Relaxed surfaces of Cu2GeO3 (P63/m)

Miller indices refer to the conventional cell with roughly a = 7.2 Å, c = 11.0 Å. A slab's termination, or an adsorbate's site, needn't be the most stable one. Unless it was free, the lattice is the bulk crystal's, which may come from another functional.

A (10-10) slab (24 Cu, 12 Ge and 36 O atoms), relaxed in r2SCAN:
72
Lattice="7.2281 0 0 0 10.9559 0 0 0 25.5997" pbc="T T F"
O 2.433 6.729 7.148
O 2.433 9.705 7.148
Cu 3.832 5.486 7.24
Cu 3.832 10.948 7.24
O 5.2 1.257 7.367
O 5.2 4.221 7.367
Ge 2.844 8.217 7.987
O 2.879 2.739 8.109
Ge 4.652 2.739 8.129
Cu 1.529 5.506 8.244
Cu 1.529 10.928 8.244
O 4.593 8.217 8.257
Cu 5.945 0.049 8.613
Cu 5.945 5.429 8.613
O 0.823 1.257 9.417
O 0.823 4.221 9.417
Ge 1.772 2.739 9.483
O 1.96 8.217 9.515
O 5.254 2.739 9.791
Ge 5.457 8.217 9.796
O 6.405 6.74 9.898
O 6.405 9.694 9.898
Cu 1.221 5.483 10.791
Cu 1.221 10.951 10.791
O 2.644 2.739 11.013
Cu 5.751 5.501 11.184
Ge 2.57 8.217 11.166
O 4.33 8.217 11.154
Cu 5.751 10.933 11.184
Ge 4.382 2.739 11.317
O 2.024 6.747 11.961
O 2.024 9.687 11.961
O 4.791 1.269 12.19
O 4.791 4.209 12.19
Cu 3.38 0.012 12.265
Cu 3.38 5.466 12.265
Cu 0.234 5.49 13.334
Cu 0.234 10.944 13.334
O 6.051 6.747 13.41
O 6.051 9.687 13.41
O 1.59 1.269 13.639
O 1.59 4.209 13.639
Ge 6.461 8.217 14.283
Cu 5.091 0.023 14.416
Ge 1.044 2.739 14.433
O 6.512 2.739 14.446
Cu 5.091 5.455 14.416
O 0.97 8.217 14.587
Cu 2.393 0.005 14.808
Cu 2.393 5.473 14.808
O 4.438 1.262 15.702
O 4.438 4.216 15.702
Ge 5.386 2.739 15.804
O 5.588 8.217 15.808
O 1.654 2.739 16.085
Ge 1.842 8.217 16.117
O 2.791 6.735 16.183
O 2.791 9.699 16.183
Cu 4.898 5.527 16.986
Cu 4.898 10.907 16.986
O 6.249 2.739 17.343
Cu 2.085 0.028 17.356
Cu 2.085 5.45 17.356
O 0.735 8.217 17.491
Ge 6.19 8.217 17.47
Ge 0.77 2.739 17.613
O 5.642 6.735 18.233
O 5.642 9.699 18.233
Cu 7.01 0.008 18.36
Cu 7.01 5.47 18.36
O 1.181 1.251 18.452
O 1.181 4.227 18.452

A (12-30) slab (60 Cu, 30 Ge and 90 O atoms), relaxed in r2SCAN:
180
Lattice="10.9559 0 0 0 19.1238 0 0 0 28.9798" pbc="T T F"
O 1.244 0.603 7.124
O 4.234 0.603 7.124
Cu 0.002 1.974 7.421
Cu 5.476 1.974 7.421
O 6.733 3.309 7.802
O 9.7 3.309 7.802
Ge 2.739 0.854 8.011
O 8.217 0.892 8.143
Cu 0.013 18.706 8.104
Cu 5.465 18.706 8.104
Ge 8.217 2.631 8.459
O 2.739 2.535 8.568
Cu 5.508 3.799 9.134
Cu 10.926 3.799 9.134
O 6.739 17.762 9.092
O 9.695 17.762 9.092
Ge 8.217 18.682 9.31
O 1.257 7.423 9.409
O 4.221 7.423 9.409
O 2.739 18.835 9.362
Cu 5.486 8.759 9.73
Cu 10.948 8.759 9.73
O 6.729 10.111 10.099
O 9.705 10.111 10.099
O 8.217 2.962 10.193
Ge 2.739 3.136 10.226
Cu 0.048 6.319 10.349
Cu 5.43 6.319 10.349
Ge 2.739 7.696 10.308
O 8.217 7.709 10.449
O 1.261 4.058 10.475
O 4.217 4.058 10.475
Cu 5.526 18.019 10.518
Cu 10.907 18.019 10.518
Ge 8.217 9.451 10.76
O 2.739 9.381 10.861
O 8.217 0.184 10.965
Ge 2.739 0.056 11.091
O 2.739 1.799 11.37
O 6.738 5.467 11.418
O 9.696 5.467 11.418
Cu 5.505 10.61 11.427
Cu 10.929 10.61 11.427
Ge 8.217 1.842 11.552
Cu 5.484 3.239 11.639
Cu 10.95 3.239 11.639
Ge 8.217 6.394 11.627
O 2.739 6.589 11.685
O 1.268 14.283 11.807
O 4.21 14.283 11.807
O 1.264 18.525 11.787
O 4.214 18.525 11.787
Cu 0.016 15.641 12.07
Cu 5.462 15.641 12.07
Cu 0.018 0.727 12.328
Cu 5.46 0.727 12.328
O 6.749 2.103 12.484
O 9.685 2.103 12.484
O 8.217 9.794 12.49
Ge 2.739 9.986 12.519
O 6.73 16.959 12.485
O 9.704 16.959 12.485
Cu 0.043 13.186 12.724
Cu 5.435 13.186 12.724
Ge 2.739 14.533 12.731
Cu 5.499 5.67 12.845
Cu 10.935 5.67 12.845
O 1.258 10.907 12.763
O 4.22 10.907 12.763
O 8.217 14.561 12.825
Ge 8.217 16.296 13.155
O 8.217 7.022 13.277
O 2.739 16.19 13.336
Ge 2.739 6.922 13.411
O 2.739 8.665 13.684
O 6.74 12.31 13.768
O 9.694 12.31 13.768
Cu 0.015 17.569 13.779
Cu 5.463 17.569 13.779
Ge 8.217 8.683 13.857
Cu 5.48 10.084 13.937
Cu 10.954 10.084 13.937
Ge 8.217 13.237 13.995
O 1.27 6.251 14.106
O 4.208 6.251 14.106
O 2.739 13.413 14.098
O 1.268 1.984 14.198
O 4.21 1.984 14.198
Cu 5.491 3.366 14.347
Cu 10.943 3.366 14.347
Cu 0.013 7.562 14.633
Cu 5.465 7.562 14.633
O 6.746 8.944 14.782
O 9.688 8.944 14.782
O 6.748 4.677 14.874
O 9.685 4.677 14.874
O 8.217 16.638 14.881
Cu 0.002 0.844 15.043
Cu 5.476 0.844 15.043
Ge 2.739 16.814 14.985
Ge 2.739 2.244 15.123
Cu 5.493 12.483 15.201
Cu 10.941 12.483 15.201
O 1.262 17.741 15.212
O 4.216 17.741 15.212
O 8.217 2.262 15.296
Ge 8.217 4.006 15.569
O 8.217 13.861 15.643
O 2.739 3.906 15.703
Ge 2.739 13.755 15.825
Cu 0.021 5.258 16.135
Cu 5.457 5.258 16.135
O 6.736 0.02 16.217
O 9.698 0.02 16.217
O 2.739 15.49 16.155
Ge 8.217 15.519 16.248
Cu 5.521 16.865 16.256
Cu 10.913 16.865 16.256
Ge 8.217 0.942 16.461
O 2.739 1.134 16.49
O 1.271 8.825 16.496
O 4.207 8.825 16.496
O 1.252 13.093 16.495
O 4.226 13.093 16.495
Cu 5.496 10.201 16.652
Cu 10.938 10.201 16.652
Cu 5.494 14.41 16.91
Cu 10.94 14.41 16.91
O 6.742 11.526 17.193
O 9.692 11.526 17.193
O 6.746 15.769 17.173
O 9.688 15.769 17.173
O 8.217 4.338 17.295
Cu 0.006 7.689 17.341
Cu 5.472 7.689 17.341
Ge 2.739 4.534 17.352
Ge 2.739 9.086 17.428
Cu 0.027 0.317 17.552
Cu 5.451 0.317 17.552
O 1.26 5.46 17.562
O 4.218 5.46 17.562
O 8.217 9.129 17.609
Ge 8.217 10.872 17.889
O 2.739 10.744 18.014
O 8.217 1.547 18.119
Ge 2.739 1.477 18.22
O 2.739 3.219 18.531
O 6.739 6.87 18.505
O 9.695 6.87 18.505
Cu 0.048 12.033 18.462
Cu 5.429 12.033 18.462
Cu 5.526 4.609 18.631
Cu 10.908 4.609 18.631
Ge 8.217 3.232 18.672
Ge 8.217 7.792 18.754
O 2.739 7.966 18.787
O 1.251 0.817 18.881
O 4.227 0.817 18.881
Cu 0.008 2.169 19.25
Cu 5.47 2.169 19.25
O 6.735 3.504 19.571
O 9.699 3.504 19.571
O 8.217 11.216 19.617
Ge 2.739 11.37 19.669
Cu 0.03 7.129 19.845
Cu 5.448 7.129 19.845
O 1.261 12.29 19.888
O 4.217 12.29 19.888
O 8.217 8.393 20.412
Ge 2.739 8.297 20.521
O 2.739 10.036 20.837
Cu 5.491 11.346 20.875
Cu 10.943 11.346 20.875
Ge 8.217 10.074 20.969
O 1.255 7.619 21.178
O 4.222 7.619 21.178
Cu 5.48 8.954 21.559
Cu 10.954 8.954 21.559
O 6.722 10.325 21.856
O 9.712 10.325 21.856

A (21-30) slab (60 Cu, 30 Ge and 90 O atoms), relaxed in r2SCAN:
180
Lattice="10.9559 0 0 0 19.1238 0 0 0 29.1643" pbc="T T F"
O 1.244 18.04 7.123
O 4.234 18.04 7.123
Cu 0.013 16.729 7.656
Cu 5.465 16.729 7.656
Cu 0.001 0.08 7.906
Cu 5.476 0.08 7.906
Ge 2.739 17.945 8.039
O 6.739 15.488 8.225
O 9.695 15.488 8.225
O 8.217 17.933 8.178
O 6.733 1.179 8.755
O 9.701 1.179 8.755
Ge 8.217 16.262 8.769
O 2.739 16.384 8.872
Ge 8.217 0.307 9.116
O 2.739 0.177 9.18
O 1.251 11.214 9.439
O 4.227 11.214 9.439
Cu 5.526 15.199 9.644
Cu 10.907 15.199 9.644
Cu 0.009 9.919 9.979
Cu 5.469 9.919 9.979
Cu 5.508 1.137 10.174
Cu 10.926 1.137 10.174
Cu 0.028 12.423 10.183
Cu 5.45 12.423 10.183
Ge 2.739 11.1 10.366
O 6.736 8.668 10.542
O 9.698 8.668 10.542
O 8.217 11.104 10.494
O 8.217 16.231 10.538
Ge 2.739 16.062 10.605
O 8.217 19.099 10.849
Ge 2.739 0.119 10.942
O 1.265 15.195 11.009
O 4.213 15.195 11.009
Ge 8.217 9.433 11.087
O 6.733 13.474 11.062
O 9.7 13.474 11.062
O 2.739 9.532 11.186
Ge 8.217 12.599 11.43
O 1.261 0.885 11.515
O 4.217 0.885 11.515
O 2.739 12.434 11.522
O 2.739 17.577 11.511
Ge 8.217 17.554 11.696
O 1.268 4.355 11.812
O 4.21 4.355 11.812
Cu 5.528 8.372 11.962
Cu 10.906 8.372 11.962
Cu 0.019 16.225 12.004
Cu 5.459 16.225 12.004
Cu 0.041 3.008 12.284
Cu 5.437 3.008 12.284
Cu 5.482 18.815 12.291
Cu 10.952 18.815 12.291
Cu 0.016 5.533 12.538
Cu 5.462 5.533 12.538
Cu 0.005 13.548 12.493
Cu 5.473 13.548 12.493
O 6.747 17.449 12.656
O 9.686 17.449 12.656
Ge 2.739 4.259 12.765
O 8.217 4.253 12.862
Ge 2.739 9.219 12.922
O 8.217 9.404 12.855
O 6.738 1.817 12.954
O 9.695 1.817 12.954
O 8.217 12.277 13.161
O 1.261 8.356 13.326
O 4.217 8.356 13.326
Ge 2.739 12.397 13.283
O 6.732 6.622 13.384
O 9.702 6.622 13.384
Ge 8.217 2.602 13.491
O 2.739 2.73 13.65
Ge 8.217 5.762 13.78
O 2.739 10.727 13.838
O 2.739 5.599 13.912
O 1.272 13.175 13.859
O 4.206 13.175 13.859
Ge 8.217 10.731 14.008
O 1.268 16.689 14.199
O 4.21 16.689 14.199
Cu 0.021 9.4 14.318
Cu 5.457 9.4 14.318
Cu 5.493 1.466 14.355
Cu 10.941 1.466 14.355
Cu 5.492 11.996 14.584
Cu 10.942 11.996 14.584
Cu 0.014 15.324 14.58
Cu 5.464 15.324 14.58
Cu 0.015 6.73 14.81
Cu 5.463 6.73 14.81
Cu 5.499 17.92 14.847
Cu 10.935 17.92 14.847
O 6.746 10.63 14.965
O 9.688 10.63 14.965
Ge 2.739 16.589 15.156
O 8.217 2.597 15.252
O 6.75 14.144 15.305
O 9.684 14.144 15.305
O 8.217 16.593 15.326
Ge 2.739 2.434 15.385
O 8.217 5.466 15.514
Ge 2.739 5.594 15.674
O 1.254 1.574 15.78
O 4.224 1.574 15.78
O 6.739 18.964 15.838
O 9.694 18.964 15.838
Ge 8.217 14.922 15.881
O 2.739 15.043 16.003
O 1.26 6.379 16.21
O 4.218 6.379 16.21
Ge 8.217 18.101 16.242
O 2.739 3.943 16.302
O 2.739 17.915 16.309
Ge 8.217 3.937 16.4
O 1.269 9.87 16.509
O 4.209 9.87 16.509
Cu 5.494 2.663 16.626
Cu 10.94 2.663 16.626
Cu 5.482 13.772 16.671
Cu 10.951 13.772 16.671
Cu 5.519 5.188 16.88
Cu 10.915 5.188 16.88
Cu 0.004 8.504 16.873
Cu 5.474 8.504 16.873
Cu 5.497 11.095 17.16
Cu 10.937 11.095 17.16
Cu 0.05 18.948 17.202
Cu 5.428 18.948 17.202
O 6.746 3.841 17.353
O 9.688 3.841 17.353
Ge 2.739 9.766 17.469
O 6.739 7.311 17.649
O 9.695 7.311 17.649
O 8.217 14.886 17.642
O 8.217 9.742 17.654
Ge 2.739 14.72 17.734
O 8.217 17.787 17.978
O 1.255 13.846 18.103
O 4.222 13.846 18.103
Ge 2.739 17.887 18.078
Ge 8.217 8.077 18.222
O 6.742 12.124 18.156
O 9.691 12.124 18.156
O 2.739 8.221 18.315
O 2.739 11.088 18.627
Ge 8.217 11.257 18.56
O 1.258 18.652 18.623
O 4.22 18.652 18.623
O 2.739 16.216 18.67
Ge 8.217 16.22 18.799
Cu 0.03 7.059 18.99
Cu 5.448 7.059 18.99
Cu 5.506 14.897 18.981
Cu 10.928 14.897 18.981
Cu 5.487 17.4 19.185
Cu 10.947 17.4 19.185
Cu 0.049 12.121 19.52
Cu 5.429 12.121 19.52
O 6.729 16.105 19.725
O 9.705 16.105 19.725
Ge 2.739 7.889 20.049
O 8.217 8.018 19.984
O 8.217 10.935 20.292
O 1.255 7.017 20.409
O 4.223 7.017 20.409
Ge 2.739 11.058 20.395
O 1.261 11.832 20.939
O 4.217 11.832 20.939
O 2.739 9.387 20.986
Ge 8.217 9.374 21.125
Cu 5.479 8.116 21.259
Cu 10.954 8.116 21.259
Cu 5.491 10.591 21.509
Cu 10.943 10.591 21.509
O 6.722 9.279 22.042
O 9.712 9.279 22.042

A (11-20) slab (36 Cu, 18 Ge and 54 O atoms), relaxed in r2SCAN:
108
Lattice="10.9559 0 0 0 12.5195 0 0 0 26.9367" pbc="T T F"
O 1.244 12.301 7.101
O 4.234 12.301 7.101
Cu 0.002 1.07 7.659
Cu 5.476 1.07 7.659
Cu 0.013 11.109 7.868
Cu 5.465 11.109 7.868
Ge 2.739 12.376 8.019
O 8.217 12.388 8.159
O 6.733 2.306 8.291
O 9.701 2.306 8.291
O 6.739 9.992 8.655
O 9.695 9.992 8.655
Ge 8.217 1.514 8.803
O 2.739 1.399 8.891
Ge 8.217 10.853 9.046
O 2.739 10.993 9.123
Cu 5.508 2.529 9.694
Cu 10.925 2.529 9.694
Cu 5.528 9.969 10.103
Cu 10.906 9.969 10.103
O 8.217 1.504 10.568
Ge 2.739 1.667 10.633
O 1.268 6.025 10.695
O 4.21 6.025 10.695
O 8.217 11.145 10.791
Ge 2.739 10.995 10.885
O 1.262 2.527 11.058
O 4.216 2.527 11.058
Cu 0.016 7.313 11.203
Cu 5.462 7.313 11.203
Cu 0.042 4.779 11.396
Cu 5.436 4.779 11.396
O 1.265 10.215 11.443
O 4.213 10.215 11.443
O 2.739 0.132 11.495
Ge 8.217 0.141 11.683
Ge 2.739 6.101 11.65
O 8.217 6.109 11.745
O 6.731 8.533 11.847
O 9.702 8.533 11.847
Cu 5.482 1.495 12.036
Cu 10.952 1.495 12.036
Cu 0.019 11.414 12.226
Cu 5.459 11.414 12.226
O 6.738 3.727 12.265
O 9.695 3.727 12.265
Ge 8.217 7.756 12.386
O 2.739 7.622 12.546
O 6.747 0.217 12.645
O 9.687 0.217 12.645
Ge 8.217 4.594 12.655
O 2.739 4.753 12.792
Cu 0.015 8.889 13.23
Cu 5.463 8.889 13.23
Cu 5.493 3.63 13.706
Cu 10.941 3.63 13.706
O 8.217 7.767 14.145
Ge 2.739 7.925 14.282
O 1.269 12.303 14.291
O 4.209 12.303 14.291
O 8.217 4.898 14.391
Ge 2.739 4.764 14.551
Cu 5.497 1.106 14.711
Cu 10.937 1.106 14.711
O 1.26 8.793 14.672
O 4.218 8.793 14.672
Cu 0.004 11.025 14.901
Cu 5.474 11.025 14.901
O 1.254 3.986 15.09
O 4.224 3.986 15.09
O 2.739 6.411 15.191
Ge 8.217 6.418 15.286
Ge 2.739 12.379 15.254
O 8.217 12.387 15.441
O 6.743 2.304 15.494
O 9.691 2.304 15.494
Cu 5.52 7.74 15.541
Cu 10.914 7.74 15.541
Cu 5.494 5.207 15.734
Cu 10.94 5.207 15.734
O 6.74 9.993 15.879
O 9.694 9.993 15.879
O 2.739 1.374 16.146
Ge 8.217 1.524 16.052
O 6.746 6.494 16.242
O 9.688 6.494 16.242
Ge 8.217 10.853 16.303
O 2.739 11.016 16.369
Cu 0.05 2.551 16.834
Cu 5.428 2.551 16.834
Cu 0.03 9.991 17.243
Cu 5.447 9.991 17.243
O 8.217 1.526 17.813
Ge 2.739 1.666 17.891
O 8.217 11.12 18.046
Ge 2.739 11.005 18.134
O 1.261 2.527 18.282
O 4.217 2.527 18.282
O 1.255 10.213 18.646
O 4.223 10.213 18.646
O 2.739 0.132 18.778
Ge 8.217 0.143 18.918
Cu 5.491 1.41 19.069
Cu 10.943 1.41 19.069
Cu 5.48 11.45 19.278
Cu 10.953 11.45 19.278
O 6.722 0.218 19.836
O 9.712 0.218 19.836
